Relaxed structures from a DFT study of an O vacancy near the interface of amorphous HfO2 on amorphous InGa3Zn2O8

They can include metastable forms and reference structures, such as a clean host or a free molecule. Learned potentials proposed many of the starting structures, and made any amorphous part.

A periodic cell (Ga30Hf40In10O159Zn20, charge +1, net moment 1 μB), relaxed in r2SCAN:
259
Lattice="11 0 0 0 11 0 0 0 25.96" pbc="T T T"
O 6.304 8.391 0.007
Ga 0.874 4.853 0.178
O 0.614 1.306 0.349
Ga 1.82 9.35 0.551
O 4.524 5.743 0.727
O 4.304 10.979 0.663
O 0.525 8.065 0.831
O 10.278 5.843 0.939
O 3.46 8.456 0.91
Zn 4.778 1.883 0.978
In 9.724 2.436 1.07
O 7.706 9.956 1.331
Zn 7.287 0.844 1.726
O 1.832 5.521 1.663
O 7.18 5.856 1.718
Zn 7.079 7.974 1.786
In 9.793 9.807 1.828
O 1.047 10.364 1.937
Ga 1.396 1.284 2.1
O 6.235 2.621 2.131
Zn 5.703 4.567 2.061
Ga 4.516 9.773 2.101
O 3.152 2.016 2.154
O 0.582 3.019 2.34
Ga 0.509 6.778 2.268
In 3.472 6.778 2.435
O 9.019 7.776 2.36
O 9.342 0.864 2.468
Ga 8.887 5.634 2.54
O 8.944 3.737 2.579
Zn 2.596 3.833 2.64
O 5.249 8.079 2.862
O 5.78 0.061 2.999
O 1.708 7.862 3.161
O 4.212 4.888 3.332
O 3.356 10.161 3.489
Zn 7.564 2.879 3.608
O 10.579 5.812 3.555
Zn 4.049 1.017 3.686
Ga 1.511 9.672 3.727
Ga 0.097 4.054 3.822
O 10.302 9.648 3.998
O 1.174 0.76 4.059
O 8.178 6.043 4.334
In 10.086 0.799 4.497
O 1.837 4.263 4.504
In 9.055 7.954 4.506
Ga 6.747 10.666 4.495
Ga 5.469 7.866 4.716
O 7.099 8.899 4.729
O 3.487 6.912 4.832
O 8.025 0.995 4.945
O 10.23 2.957 5.022
O 6.599 3.556 5.08
Ga 3.392 5.054 5.06
O 3.68 1.998 5.239
Ga 7.205 5.171 5.582
O 1.617 9.338 5.596
O 5.881 6.418 5.737
O 5.866 0.292 5.993
In 1.908 1.276 6.001
Zn 5.065 2.904 6.144
Ga 2.774 8.046 6.069
O 4.585 8.675 6.36
O 9.742 7.913 6.472
O 10.837 0.377 6.578
O 3.962 4.528 6.73
Zn 10.994 9.364 6.662
Ga 7.458 1.186 6.765
Ga 10.457 3.419 6.774
Ga 4.747 10.377 7.099
O 1.102 2.743 7.291
O 10.433 5.168 7.265
O 3.048 0.045 7.385
O 7.828 5.197 7.367
Zn 5.637 7.177 7.447
O 6.328 2.428 7.573
O 9.123 2.363 7.605
Ga 9.04 6.645 7.62
O 2.11 7.395 7.661
O 8.319 10.812 7.765
Ga 9.927 0.664 8.23
Zn 0.814 6.026 8.153
O 7.399 7.686 8.196
Ga 3.759 4.699 8.558
O 0.412 9.816 8.645
O 5.798 10.392 8.594
In 7.801 3.613 8.809
Ga 7.461 9.457 8.825
O 4.584 6.423 8.932
Ga 2.216 10.334 8.874
Zn 1.682 2.574 9.032
Zn 5.526 1.505 9.117
O 3.767 2.949 9.103
O 10.194 6.933 9.19
Ga 2.851 7.391 9.42
O 2.237 5.488 9.498
O 3.509 9.14 9.481
O 1.951 0.768 9.961
O 7.161 2.068 10.022
Ga 10.707 8.718 10.001
O 9.94 1.057 10.072
O 8.936 9.378 10.093
In 6.473 6.601 10.188
O 6.433 8.795 10.462
O 8.897 4.189 10.606
O 1.365 7.868 10.572
Ga 4.886 9.877 10.624
O 4.781 0.694 10.655
Ga 9.633 5.898 10.689
O 1.245 3.157 10.797
Ga 8.273 1.059 11.005
In 3.369 2.086 11.141
Zn 0.517 0.415 11.164
O 8.268 6.917 11.259
Ga 1.897 4.901 11.37
O 3.582 4.127 11.638
O 0.059 5.337 11.664
Ga 7.951 8.895 11.669
O 0.043 9.591 11.819
O 5.267 6.608 11.881
In 10.476 3.047 12.074
O 7.599 10.769 12.149
O 4.468 9.34 12.326
Zn 7.84 3.969 12.395
O 8.505 2.086 12.545
Ga 1.153 8.075 12.473
Ga 4.845 5.015 12.568
O 2.104 6.354 12.779
O 3.025 1.097 12.903
O 0.189 1.211 12.916
O 6.146 3.886 13.159
Zn 5.701 8.081 13.152
O 1.145 3.691 13.446
O 10.61 7.445 13.398
O 7.599 8.342 13.368
Zn 10.329 10.414 13.447
O 9.441 4.37 13.607
Zn 3.453 10.278 13.561
Hf 0.183 5.534 13.834
O 2.135 8.667 14.013
Hf 7.397 0.852 14.055
Hf 1.827 1.973 14.201
O 4.222 5.263 14.321
Zn 8.984 7.611 14.498
Hf 3.142 6.936 14.659
O 8.832 10.711 14.702
O 5.726 1.879 14.922
O 4.917 7.9 14.916
O 0.263 10.487 15.125
Hf 5.305 3.818 15.222
O 6.135 10.475 15.194
O 8.562 2.174 15.286
O 1.596 5.731 15.293
O 3.002 10.914 15.357
O 3.177 2.882 15.485
O 7.043 4.928 15.647
O 10.009 5.906 15.564
Hf 8.894 4.161 15.75
O 0.696 1.868 15.873
Hf 9.951 0.82 16.093
O 8.024 7.876 16.137
Hf 1.537 9.424 16.153
Hf 4.724 0.582 16.273
Hf 6.186 8.735 16.344
O 2.686 7.667 16.566
O 10.957 8.069 16.768
O 10.95 4.023 16.945
Hf 0.611 6.143 17.026
Hf 1.884 2.978 17.198
O 5.276 3.983 17.209
O 4.718 9.765 17.415
O 9.946 10.382 17.541
O 5.474 7.193 17.581
O 6.038 1.16 17.704
O 8.424 4.284 17.691
Hf 9.078 8.479 17.803
O 3.51 1.767 17.859
O 9.566 1.838 17.868
Hf 6.773 5.565 17.853
O 2.091 10.116 17.882
O 2.141 4.85 17.977
O 7.331 9.584 18.002
Hf 3.658 8.074 18.398
O 1.061 1.797 18.666
O 8.188 6.807 18.7
Hf 5.277 2.777 18.871
Hf 10.083 3.637 18.851
O 10.738 5.748 18.863
O 1.68 7.549 19.025
Hf 10.169 0.46 19.246
Hf 6.567 0.006 19.347
Hf 2.703 0.472 19.34
O 6.121 4.698 19.515
O 3.846 6.407 19.627
O 10.107 8.388 19.579
O 6.982 2.082 19.847
Hf 1.794 5.644 19.903
O 4.681 0.928 20.008
O 3.475 9.432 19.994
O 8.867 4.494 20.221
O 0.826 10.734 20.187
O 8.471 10.806 20.153
O 0.743 3.929 20.305
O 4.159 3.424 20.445
Hf 9.447 6.457 20.436
O 9.888 2.093 20.467
Hf 0.897 8.738 20.543
O 6.223 9.786 20.994
O 2.383 1.58 21.144
Hf 4.741 5.314 21.184
Hf 7.638 3.291 21.312
O 0.398 6.753 21.278
O 8.085 7.676 21.338
Hf 0.591 2.33 21.516
O 2.673 5.594 21.732
Hf 4.417 9.047 21.845
Hf 8.172 9.615 21.852
Hf 4.213 2.008 22.033
O 6.629 4.899 22.026
O 5.316 7.182 21.993
O 10.315 9.45 21.97
O 2.323 8.428 22.075
O 9.122 5.662 22.442
O 6.229 2.146 22.512
O 4.233 10.956 22.521
O 4.237 3.976 22.91
Hf 7.254 6.667 22.948
O 8.7 2.814 22.967
O 0.481 3.487 23.127
Hf 1.662 6.765 23.067
O 0.455 0.941 23.218
O 7.246 8.699 23.514
O 8.717 10.761 23.514
Hf 10.716 10.164 23.776
Hf 9.655 4.386 23.892
O 3.184 1.709 24.029
O 0.383 8.209 23.978
O 4.291 8.913 24.004
Hf 7.107 2.197 24.41
O 3.122 6.358 24.398
O 0.333 5.79 24.497
O 5.815 5.966 24.473
Hf 3.94 10.849 24.554
O 6.08 0.303 24.678
Hf 1.275 2.184 24.657
O 8.516 6.528 24.713
Hf 4.149 4.483 24.795
O 1.929 10.284 24.949
O 8.05 3.905 25.109
Hf 7.52 9.967 25.161
O 5.43 3.002 25.405
Hf 10.215 7.353 25.384
Hf 4.656 7.458 25.351
O 10.69 3.496 25.526
O 2.342 3.82 25.483
O 9.624 9.405 25.52
Zn 7.221 5.48 25.815
O 8.206 1.256 25.889

A periodic cell (Ga30Hf40In10O159Zn20), relaxed in r2SCAN:
259
Lattice="11 0 0 0 11 0 0 0 25.96" pbc="T T T"
Ga 0.863 4.864 0.185
O 0.6 1.321 0.359
Ga 1.816 9.351 0.562
O 4.506 5.752 0.723
O 4.309 10.989 0.664
O 0.584 8.008 0.781
O 10.253 5.843 0.942
O 3.465 8.47 0.921
Zn 4.753 1.899 0.985
In 9.699 2.459 1.079
O 7.669 9.98 1.327
Zn 7.253 0.865 1.731
O 1.815 5.522 1.674
O 7.166 5.881 1.695
Zn 7.075 7.986 1.791
In 9.758 9.852 1.837
O 1.002 10.361 1.928
Ga 1.364 1.296 2.117
O 6.211 2.631 2.122
Zn 5.702 4.586 2.082
Ga 4.515 9.791 2.115
O 3.123 2.026 2.154
Ga 0.481 6.782 2.269
O 9.04 7.818 2.33
O 0.545 3.031 2.359
O 9.304 0.89 2.479
Ga 8.865 5.628 2.531
In 3.449 6.802 2.452
O 8.88 3.74 2.566
Zn 2.589 3.846 2.648
O 5.246 8.098 2.871
O 5.756 0.081 3.032
O 1.664 7.877 3.161
O 4.201 4.915 3.329
O 3.313 10.176 3.463
Zn 7.538 2.858 3.63
O 10.546 5.811 3.555
Zn 4.007 1.021 3.702
Ga 1.468 9.687 3.734
Ga 0.102 4.069 3.861
O 10.282 9.684 3.996
O 1.144 0.774 4.06
O 8.104 6.108 4.261
In 10.058 0.825 4.52
O 1.842 4.289 4.496
In 9.051 7.979 4.493
Ga 6.731 10.712 4.539
Ga 5.48 7.894 4.73
O 7.1 8.94 4.728
O 3.463 6.941 4.82
O 7.998 1.06 4.96
O 10.204 2.978 5.037
O 6.521 3.596 5.035
Ga 3.393 5.088 5.067
O 3.628 2.001 5.247
Ga 7.186 5.196 5.535
O 1.611 9.37 5.599
O 5.852 6.433 5.744
O 5.856 0.342 6.028
In 1.867 1.278 6.032
Zn 5.024 2.908 6.144
Ga 2.771 8.076 6.075
O 4.585 8.703 6.346
O 9.776 7.926 6.434
O 10.803 0.386 6.596
O 3.929 4.533 6.73
Zn 10.997 9.382 6.698
Ga 7.465 1.283 6.816
Ga 10.365 3.452 6.807
Ga 4.749 10.392 7.114
O 7.95 5.165 7.217
O 10.513 5.218 7.171
O 1.013 2.724 7.316
O 3.046 0.055 7.397
Zn 5.664 7.19 7.474
O 9.034 2.409 7.631
O 6.261 2.475 7.591
Ga 9.081 6.631 7.561
O 2.116 7.411 7.658
O 8.295 10.841 7.773
O 7.453 7.682 8.115
Ga 9.872 0.745 8.234
Zn 0.849 6.014 8.158
Ga 3.777 4.713 8.564
O 5.803 10.354 8.608
O 0.452 9.777 8.65
Ga 7.485 9.418 8.809
In 7.539 3.821 8.939
O 4.557 6.45 8.913
Ga 2.228 10.335 8.89
Zn 1.677 2.596 9.03
Zn 5.55 1.469 9.122
O 3.74 2.959 9.1
O 10.212 6.894 9.175
Ga 2.872 7.395 9.412
O 2.246 5.486 9.507
O 3.516 9.144 9.489
O 1.95 0.775 9.966
O 7.191 2.038 9.983
Ga 10.724 8.683 9.988
O 9.95 1.051 10.084
O 8.961 9.351 10.075
In 6.541 6.381 10.17
O 6.456 8.707 10.424
O 4.785 0.665 10.65
O 1.383 7.853 10.58
Ga 4.938 9.838 10.596
O 8.997 4.119 10.697
Ga 9.665 5.863 10.688
O 1.26 3.163 10.804
Ga 8.27 1.045 11
In 3.378 2.069 11.123
Zn 0.516 0.388 11.156
O 8.322 6.894 11.277
Ga 1.922 4.899 11.372
Ga 7.955 8.829 11.635
O 3.596 4.104 11.658
O 0.107 5.378 11.686
O 0.059 9.572 11.826
O 5.317 6.571 11.865
In 10.482 3.035 12.042
O 7.614 10.729 12.131
O 4.506 9.33 12.312
Zn 7.866 3.954 12.412
Ga 1.172 8.062 12.475
O 8.479 2.051 12.566
Ga 4.865 5 12.57
O 2.147 6.354 12.796
O 3.036 1.087 12.899
O 0.19 1.207 12.911
Zn 5.716 8.046 13.124
O 6.171 3.879 13.18
O 1.163 3.683 13.445
O 10.651 7.447 13.445
O 7.608 8.335 13.364
Zn 10.333 10.395 13.437
Zn 3.48 10.269 13.535
O 9.471 4.342 13.632
Hf 0.2 5.521 13.838
Hf 7.411 0.828 14.032
O 2.162 8.663 14.017
Hf 1.828 1.966 14.182
O 4.239 5.245 14.329
Zn 8.991 7.61 14.481
Hf 3.16 6.919 14.657
O 8.845 10.696 14.7
O 5.739 1.857 14.913
O 4.938 7.878 14.908
O 0.275 10.478 15.12
Hf 5.321 3.798 15.218
O 6.139 10.454 15.199
O 8.569 2.157 15.294
O 1.614 5.713 15.302
O 3.026 10.888 15.351
O 3.191 2.86 15.482
O 10.022 5.894 15.577
O 7.058 4.913 15.66
Hf 8.911 4.144 15.75
O 0.705 1.858 15.866
Hf 9.961 0.81 16.085
O 8.036 7.864 16.132
Hf 1.56 9.417 16.133
Hf 4.737 0.567 16.26
Hf 6.195 8.715 16.333
O 2.699 7.657 16.57
O 10.972 8.063 16.77
O 10.959 4.009 16.948
Hf 0.617 6.137 17.019
Hf 1.895 2.968 17.185
O 5.287 3.97 17.212
O 4.735 9.748 17.425
O 9.947 10.373 17.538
O 5.484 7.175 17.582
O 6.042 1.151 17.703
O 8.438 4.271 17.698
Hf 6.782 5.545 17.849
Hf 9.088 8.468 17.794
O 3.516 1.762 17.859
O 9.575 1.827 17.868
O 2.109 10.11 17.871
O 2.147 4.837 17.981
O 7.342 9.57 18.001
Hf 3.669 8.067 18.392
O 1.069 1.792 18.661
O 8.197 6.795 18.697
Hf 10.094 3.625 18.85
Hf 5.278 2.764 18.871
O 10.748 5.74 18.864
O 1.689 7.545 19.029
Hf 10.17 0.448 19.242
Hf 2.703 0.467 19.332
Hf 6.565 10.992 19.338
O 6.135 4.678 19.521
O 3.851 6.394 19.623
O 10.112 8.383 19.577
O 6.981 2.069 19.849
Hf 1.797 5.637 19.898
O 4.678 0.92 20.007
O 3.474 9.422 19.999
O 8.468 10.8 20.148
O 8.879 4.483 20.225
O 0.832 10.724 20.175
O 0.748 3.924 20.311
O 4.158 3.421 20.446
Hf 9.449 6.452 20.43
O 9.897 2.08 20.467
Hf 0.903 8.732 20.539
O 6.221 9.785 20.997
O 2.378 1.576 21.145
Hf 4.736 5.312 21.186
Hf 7.626 3.297 21.303
O 0.397 6.752 21.277
O 8.087 7.678 21.333
Hf 0.589 2.329 21.522
O 2.67 5.599 21.732
Hf 4.412 9.05 21.848
Hf 8.174 9.615 21.849
Hf 4.205 2.008 22.035
O 6.623 4.902 22.03
O 5.313 7.185 21.988
O 10.313 9.466 21.962
O 2.317 8.431 22.084
O 9.119 5.665 22.435
O 6.219 2.149 22.508
O 4.224 10.958 22.525
O 4.226 3.978 22.911
Hf 7.252 6.671 22.944
O 8.687 2.826 22.962
O 0.47 3.491 23.132
Hf 1.651 6.766 23.069
O 0.452 0.944 23.226
O 7.251 8.7 23.513
O 8.716 10.761 23.517
Hf 10.71 10.167 23.777
Hf 9.643 4.397 23.895
O 3.171 1.71 24.033
O 0.353 8.208 23.962
O 4.288 8.917 24.008
Hf 7.096 2.203 24.408
O 3.116 6.369 24.395
O 0.323 5.795 24.501
O 5.805 5.972 24.467
Hf 3.93 10.851 24.56
O 6.072 0.305 24.666
Hf 1.263 2.193 24.666
O 8.516 6.512 24.702
Hf 4.14 4.493 24.799
O 1.922 10.284 24.956
O 8.041 3.904 25.113
Hf 7.51 9.978 25.162
O 5.416 3.006 25.398
Hf 10.204 7.363 25.391
Hf 4.651 7.462 25.363
O 10.678 3.505 25.531
O 2.332 3.83 25.483
O 9.623 9.413 25.536
Zn 7.207 5.481 25.805
O 8.194 1.258 25.883
O 6.31 8.388 25.957

A periodic cell (Ga30Hf40In10O159Zn20, charge +1, net moment 1 μB), relaxed in r2SCAN:
259
Lattice="11 0 0 0 11 0 0 0 25.96" pbc="T T T"
O 6.309 8.388 0.004
Ga 0.877 4.848 0.182
O 0.615 1.3 0.337
Ga 1.824 9.34 0.542
O 4.523 5.738 0.723
O 4.285 10.978 0.652
O 0.556 8.031 0.803
O 10.276 5.833 0.937
O 3.465 8.453 0.904
Zn 4.775 1.879 0.976
In 9.72 2.439 1.06
O 7.703 9.959 1.331
Zn 7.285 0.85 1.713
O 1.834 5.513 1.666
O 7.179 5.857 1.711
Zn 7.08 7.972 1.788
In 9.792 9.815 1.823
O 1.042 10.352 1.922
Ga 1.395 1.279 2.088
O 3.15 2.014 2.145
O 6.24 2.621 2.118
Zn 5.707 4.566 2.073
Ga 4.509 9.77 2.09
O 0.585 3.02 2.324
Ga 0.511 6.776 2.263
O 9.033 7.782 2.334
In 3.472 6.776 2.438
O 9.348 0.867 2.453
Ga 8.89 5.63 2.525
O 8.948 3.734 2.578
Zn 2.602 3.828 2.646
O 5.247 8.08 2.858
O 5.766 0.064 2.967
O 1.706 7.862 3.151
O 4.211 4.888 3.335
O 3.352 10.155 3.483
Zn 7.568 2.865 3.605
O 10.578 5.816 3.551
Zn 4.041 1.012 3.68
Ga 1.508 9.67 3.722
Ga 0.098 4.056 3.804
O 1.178 0.758 4.038
O 10.303 9.652 3.992
O 8.169 6.057 4.304
In 10.088 0.807 4.484
O 1.832 4.264 4.505
In 9.056 7.958 4.486
Ga 6.746 10.666 4.45
Ga 5.462 7.885 4.717
O 7.103 8.905 4.704
O 3.481 6.913 4.828
O 8.013 1.013 4.896
O 10.249 2.964 5.018
O 6.585 3.577 5.053
Ga 3.385 5.059 5.065
O 3.674 2.008 5.222
Ga 7.189 5.194 5.547
O 1.61 9.323 5.592
O 5.885 6.449 5.743
O 5.854 0.284 5.946
In 1.906 1.285 5.988
Zn 5.054 2.926 6.118
Ga 2.777 8.043 6.075
O 4.586 8.673 6.363
O 10.848 0.382 6.545
O 9.718 7.918 6.463
Zn 10.98 9.367 6.641
Ga 7.438 1.161 6.718
O 3.967 4.544 6.74
Ga 10.494 3.431 6.767
Ga 4.739 10.385 7.072
O 1.123 2.744 7.308
O 7.784 5.239 7.341
O 10.413 5.163 7.326
O 3.04 0.048 7.371
O 6.321 2.416 7.532
Zn 5.637 7.152 7.475
O 9.147 2.366 7.561
Ga 9.034 6.651 7.615
O 2.14 7.384 7.676
O 8.329 10.818 7.71
Ga 9.94 0.667 8.197
Zn 0.809 6.053 8.171
O 7.394 7.688 8.288
Ga 3.788 4.694 8.579
O 0.398 9.835 8.632
O 5.795 10.433 8.562
In 7.792 3.59 8.672
Ga 7.448 9.514 8.829
Ga 2.212 10.323 8.855
Zn 1.712 2.537 9.047
O 4.67 6.379 9.011
Zn 5.544 1.499 9.117
O 3.795 2.936 9.113
O 10.175 6.993 9.185
Ga 2.868 7.388 9.442
O 2.243 5.493 9.507
O 3.521 9.14 9.468
O 1.999 0.739 9.983
O 10.012 1.131 10.028
O 7.219 2.083 9.958
Ga 10.651 8.763 9.993
O 8.913 9.572 10.082
In 6.624 6.701 10.244
O 8.123 4.806 10.418
O 6.435 8.893 10.504
O 1.343 7.888 10.564
Ga 4.851 9.895 10.643
O 4.84 0.709 10.696
Ga 9.564 6.012 10.704
O 1.3 3.122 10.84
Ga 8.342 1.102 10.949
Zn 0.532 0.398 11.149
In 3.409 2.097 11.159
Ga 1.88 4.899 11.346
O 8.406 7.227 11.331
O 3.592 4.155 11.628
O 10.916 5.176 11.591
Ga 7.947 9.062 11.712
O 10.991 9.589 11.818
O 5.437 6.55 11.919
In 10.576 2.989 12.188
O 7.606 10.918 12.182
O 4.386 9.283 12.311
O 8.637 2.226 12.398
Zn 7.816 4.024 12.352
Ga 1.115 8.077 12.453
Ga 4.88 4.982 12.569
O 2.003 6.311 12.738
O 3.119 1.131 12.941
O 0.281 1.132 12.951
Zn 5.684 8.085 13.148
O 6.138 3.812 13.189
O 10.58 7.43 13.393
O 7.537 8.511 13.42
O 1.111 3.664 13.535
Zn 10.332 10.408 13.471
O 9.366 4.441 13.619
Zn 3.438 10.271 13.56
Hf 0.14 5.53 13.842
O 2.103 8.648 13.995
Hf 7.35 0.846 14.101
Hf 1.877 1.925 14.252
O 4.212 5.276 14.299
Zn 8.943 7.681 14.444
Hf 3.116 6.937 14.649
O 8.82 10.733 14.712
O 4.888 7.913 14.911
O 5.702 1.884 14.981
Hf 5.267 3.821 15.24
O 0.227 10.448 15.16
O 6.133 10.497 15.197
O 8.559 2.187 15.26
O 1.578 5.741 15.28
O 2.961 10.947 15.337
O 3.176 2.903 15.518
O 10.017 5.888 15.594
Hf 8.847 4.184 15.732
O 7.003 4.95 15.657
O 0.71 1.828 15.904
Hf 9.943 0.825 16.106
O 8.032 7.883 16.121
Hf 1.518 9.405 16.175
Hf 4.693 0.58 16.307
Hf 6.182 8.729 16.328
O 2.681 7.656 16.56
O 10.956 8.062 16.787
O 10.96 4.002 16.962
Hf 0.607 6.13 17.029
Hf 1.867 2.974 17.227
O 5.264 3.977 17.228
O 4.694 9.751 17.377
O 5.474 7.194 17.57
O 9.928 10.382 17.553
O 6.027 1.144 17.719
O 8.41 4.285 17.683
Hf 9.067 8.475 17.804
O 3.501 1.747 17.869
O 9.549 1.834 17.875
Hf 6.758 5.56 17.865
O 2.084 10.115 17.887
O 2.142 4.855 17.98
O 7.31 9.575 18.001
Hf 3.656 8.062 18.399
O 1.05 1.785 18.69
O 8.175 6.807 18.697
Hf 10.065 3.634 18.849
Hf 5.275 2.77 18.886
O 10.728 5.746 18.862
O 1.681 7.548 19.031
Hf 10.171 0.458 19.254
Hf 6.572 0.003 19.363
Hf 2.701 0.46 19.361
O 6.115 4.69 19.528
O 3.848 6.402 19.627
O 10.097 8.382 19.58
O 6.984 2.078 19.851
Hf 1.79 5.642 19.907
O 4.681 0.926 20.02
O 3.5 9.429 19.983
O 8.85 4.494 20.213
O 0.826 10.721 20.194
O 8.473 10.8 20.159
O 0.736 3.928 20.295
O 4.146 3.42 20.447
Hf 9.44 6.45 20.435
O 9.876 2.094 20.474
Hf 0.88 8.727 20.551
O 6.227 9.784 21.006
O 2.378 1.577 21.149
Hf 4.739 5.307 21.192
Hf 7.64 3.285 21.32
O 0.392 6.744 21.279
O 8.081 7.669 21.337
Hf 0.585 2.334 21.515
O 2.669 5.59 21.732
Hf 4.417 9.039 21.846
Hf 8.176 9.607 21.86
Hf 4.209 2.004 22.04
O 6.626 4.889 22.034
O 5.318 7.176 21.993
O 10.314 9.445 21.971
O 2.323 8.421 22.066
O 9.12 5.65 22.431
O 6.226 2.139 22.51
O 4.225 10.949 22.516
O 4.235 3.974 22.911
Hf 7.256 6.657 22.948
O 8.695 2.815 22.976
O 0.476 3.492 23.122
Hf 1.661 6.759 23.071
O 0.451 0.941 23.213
O 7.262 8.686 23.523
O 8.721 10.756 23.517
Hf 10.722 10.161 23.78
Hf 9.647 4.393 23.903
O 3.18 1.703 24.025
O 0.373 8.2 23.967
O 4.294 8.906 24
Hf 7.104 2.19 24.41
O 3.124 6.358 24.395
O 0.334 5.786 24.499
O 5.818 5.962 24.471
Hf 3.932 10.842 24.55
Hf 1.272 2.186 24.65
O 6.076 0.295 24.674
O 8.528 6.489 24.704
Hf 4.15 4.481 24.8
O 1.92 10.269 24.933
O 8.053 3.886 25.129
Hf 7.521 9.969 25.164
O 5.427 2.995 25.398
Hf 10.214 7.349 25.384
Hf 4.662 7.454 25.352
O 10.693 3.493 25.521
O 2.342 3.818 25.478
O 9.63 9.399 25.523
Zn 7.215 5.465 25.815
O 8.208 1.239 25.877
